Relaxed structures: Si0.09375Ge0.90625/Si0.71875Ge0.28125 on Si0.75Ge0.25(001)

Each layer is strained to the substrate's lattice, and an alloy is one quasirandom cell.

A superlattice of the two layers (Ge53Si43), relaxed in r2SCAN:
96
Lattice="7.7584 0 0 0 7.7584 0 0 0 33.6547" pbc="T T T"
Si 0.022 0.01 0.702
Ge 3.855 0.013 0.702
Ge 3.881 3.867 0.674
Ge 7.756 3.87 0.685
Si 1.914 0.01 2.096
Ge 5.845 0.029 2.116
Ge 5.816 3.849 2.139
Ge 1.941 3.872 2.121
Ge 1.935 1.908 3.534
Si 5.821 1.934 3.549
Ge 5.82 5.823 3.545
Ge 1.936 5.852 3.519
Ge 3.903 1.931 4.96
Ge 7.733 1.936 4.965
Ge 0.004 5.822 4.983
Ge 3.873 5.827 4.979
Ge 3.883 0.004 6.425
Ge 7.754 0.003 6.425
Ge 0 3.875 6.419
Ge 3.879 3.875 6.42
Ge 1.94 0.004 7.865
Ge 5.818 -0.001 7.87
Ge 1.935 3.875 7.872
Ge 5.823 3.879 7.877
Ge 1.936 1.935 9.319
Ge 5.823 1.931 9.323
Ge 1.936 5.823 9.318
Ge 5.823 5.827 9.322
Ge 0.004 1.906 10.779
Ge 3.876 1.935 10.76
Ge 3.881 5.823 10.764
Ge -0.001 5.852 10.782
Si 0.02 0.002 12.216
Ge 3.858 0.002 12.221
Ge 3.885 3.877 12.201
Ge 7.753 3.877 12.187
Ge 5.848 0.026 13.63
Ge 1.932 3.883 13.624
Si 1.912 7.756 13.604
Ge 5.827 3.852 13.653
Ge 1.928 1.909 15.025
Ge 1.928 5.851 15.04
Si 5.829 1.933 15.059
Ge 5.829 5.823 15.064
Ge 3.896 1.951 16.449
Ge 7.741 1.932 16.484
Ge 0.003 5.827 16.522
Ge 3.874 5.807 16.486
Si 0.001 0.012 17.911
Ge 3.878 0.011 17.912
Si 0.002 3.867 17.885
Si 3.876 3.867 17.872
Si 1.94 3.869 19.225
Si 5.817 3.853 19.22
Si 1.914 0.009 19.284
Si 5.844 0.028 19.268
Si 1.936 1.96 20.613
Si 5.822 1.951 20.62
Si 1.934 5.798 20.595
Ge 5.824 5.809 20.614
Si 0.006 1.972 21.968
Si 3.873 1.967 21.962
Si 0.033 5.787 21.982
Si 3.847 5.792 21.966
Ge 0.042 0.002 23.343
Si 3.89 3.883 23.334
Si 7.749 3.878 23.345
Ge 3.838 7.755 23.333
Ge 1.941 3.881 24.738
Si 5.818 3.886 24.685
Ge 5.814 7.752 24.737
Si 1.946 7.757 24.789
Si 1.962 1.93 26.123
Ge 5.795 1.981 26.12
Si 1.938 5.828 26.147
Ge 5.821 5.776 26.145
Ge 0.031 1.947 27.524
Si 3.85 1.974 27.506
Si 0.025 5.81 27.528
Si 3.854 5.786 27.51
Ge 3.872 0.002 28.867
Si 0.016 3.902 28.905
Si 3.861 3.878 28.893
Si 0.007 7.735 28.888
Si 5.84 0.019 30.229
Si 5.821 3.861 30.226
Si 1.937 3.886 30.269
Si 1.919 7.751 30.262
Si 1.93 1.935 31.601
Si 5.828 1.933 31.595
Si 1.936 5.824 31.625
Ge 5.822 5.826 31.609
Si 3.878 1.931 32.929
Si 0.002 1.913 32.962
Si 0.02 5.845 32.996
Si 3.859 5.827 32.975
